Relaxed point defects in MnCoGe (Pnma)

Each is one defect in a periodic cell, named by the atoms that it adds and removes. Nearby atoms may have rearranged, and its site needn't be the most stable one. Unless it was free, the lattice is the bulk crystal's, which may come from another functional.

One interstitial H atom (Co16Ge16HMn16, net moment 65.1 μB), relaxed in r2SCAN with the lattice free:
49
Lattice="5.9363 -0.0093 6.8713 5.9401 -0.0049 -6.8744 5.929 7.6873 -0.0039" pbc="T T T"
Co 7.963 2.877 -6.486
Mn 6 1.006 -5.565
Mn 8.989 4.807 -4.793
Ge 7.316 2.877 -4.251
Ge 13.159 6.763 -4.333
Co 10.903 6.722 -3.843
Co 6.909 0.949 -3.054
Co 6.94 4.805 -3.056
Co 12.85 4.81 -3.074
Ge 4.598 0.961 -2.641
Ge 10.515 4.803 -2.636
Mn 8.855 2.87 -2.105
Mn 8.845 6.73 -2.108
Mn 14.817 6.746 -2.082
Mn 11.826 2.875 -1.357
Mn 5.892 2.863 -1.341
Mn 11.804 6.728 -1.345
Ge 1.635 0.962 -0.814
Ge 7.563 0.955 -0.813
Ge 7.569 4.801 -0.823
Ge 13.483 4.795 -0.796
Co 3.946 0.955 -0.402
Co 9.878 0.955 -0.413
Co 9.877 4.807 -0.406
Co 7.967 2.881 0.384
Co 7.975 6.723 0.377
Co 13.896 6.721 0.381
Ge 4.327 2.878 0.803
Ge 10.275 2.882 0.787
Ge 10.279 6.725 0.806
Ge 16.205 6.718 0.791
Mn 6.019 0.954 1.333
Mn 6.006 4.79 1.308
Mn 11.957 4.796 1.344
Mn 8.998 4.79 2.048
Mn 3.046 0.947 2.091
Mn 8.994 0.96 2.083
Ge 7.296 2.869 2.607
Ge 13.248 6.724 2.614
Co 5.002 2.897 3.031
Co 10.936 2.877 3.026
Co 10.938 6.716 3.037
H 8.386 5.237 3.743
Co 6.916 0.957 3.824
Ge 4.608 0.966 4.223
Ge 10.594 4.789 4.26
Mn 8.865 2.861 4.786
Mn 11.827 6.731 5.525
Co 9.866 4.794 6.468
